Relaxed crystal structures

MnSiF6 (R-3), relaxed in r2SCAN+U:
{"group": "R-3", "cell": {"a": 4.995, "c": 13.258}, "sites": [["Mn", "3a", 0, 0, 0], ["Si", "3b", 0, 0, 0.5], ["F", "18f", 0.0431, 0.4062, 0.2404]]}

MnF3 (C2/c), relaxed in r2SCAN+U:
{"group": "I2/a", "cell": {"a": 7.323, "b": 5.233, "c": 5.325, "beta": 95.37}, "sites": [["Mn", "4a", 0, 0, 0], ["F", "4e", 0.25, 0.1088, 0], ["F", "8f", -0.0574, 0.3197, 0.2094]]}

MnF3 (C2/c), relaxed in HSE06:
{"group": "I2/a", "cell": {"a": 7.426, "b": 5.427, "c": 5.438, "beta": 92.48}, "sites": [["Mn", "4a", 0, 0, 0], ["F", "4e", 0.25, 0.0788, 0], ["F", "8f", -0.041, 0.2974, 0.2392]]}

Mn2F5 (P-1), relaxed in r2SCAN+U:
{"group": "P-1", "cell": {"a": 5.277, "b": 5.421, "c": 7.505, "alpha": 107.79, "beta": 97.42, "gamma": 109.24}, "sites": [["Mn", "1a", 0, 0, 0], ["Mn", "1g", 0, 0.5, 0.5], ["Mn", "2i", 0.4644, 0.2324, 0.7657], ["F", "2i", 0.1194, 0.8801, 0.7417], ["F", "2i", 0.2116, 0.3791, 0.6435], ["F", "2i", 0.2675, 0.9078, 0.1179], ["F", "2i", 0.2843, 0.3525, 0.0355], ["F", "2i", 0.3171, 0.7121, 0.4382]]}

MnF (I4/mmm), relaxed in r2SCAN+U:
{"group": "I4/mmm", "cell": {"a": 3.677, "c": 10.424}, "sites": [["Mn", "4e", 0, 0, 0.3703], ["F", "4d", 0, 0.5, 0.25]]}

Mn3Si2F6 (R-3m), relaxed in r2SCAN+U:
{"group": "R-3m", "cell": {"a": 8.04, "c": 8.896}, "sites": [["Mn", "9d", 0.5, 0, 0.5], ["Si", "3a", 0, 0, 0], ["Si", "3b", 0, 0, 0.5], ["F", "18h", 0.0992, 0.9008, 0.608]]}

MnF2 (Fd-3m), relaxed in r2SCAN+U:
{"group": "Fd-3m", "origin": 2, "cell": {"a": 9.178}, "sites": [["Mn", "8a", 0.125, 0.125, 0.125], ["F", "16c", 0, 0, 0]]}

MnF (R-3m), relaxed in r2SCAN+U:
{"group": "R-3m", "cell": {"a": 3.24, "c": 19.026}, "sites": [["Mn", "6c", 0, 0, 0.2243], ["F", "6c", 0, 0, 0.3884]]}

Mn2F3 (P-3m1), relaxed in r2SCAN+U:
{"group": "P-3m1", "cell": {"a": 3.281, "c": 15.113}, "sites": [["Mn", "2d", "1/3", "2/3", 0.0758], ["Mn", "2c", 0, 0, 0.3557], ["F", "2d", "1/3", "2/3", 0.8545], ["F", "2d", "1/3", "2/3", 0.2918], ["F", "2d", "1/3", "2/3", 0.5801]]}

Mn2F3 (P-3m1), relaxed in r2SCAN+U:
{"group": "P-3m1", "cell": {"a": 3.361, "c": 13.718}, "sites": [["Mn", "2d", "1/3", "2/3", 0.0799], ["Mn", "2c", 0, 0, 0.3457], ["F", "2c", 0, 0, 0.1489], ["F", "2d", "1/3", "2/3", 0.28], ["F", "2d", "1/3", "2/3", 0.5867]]}
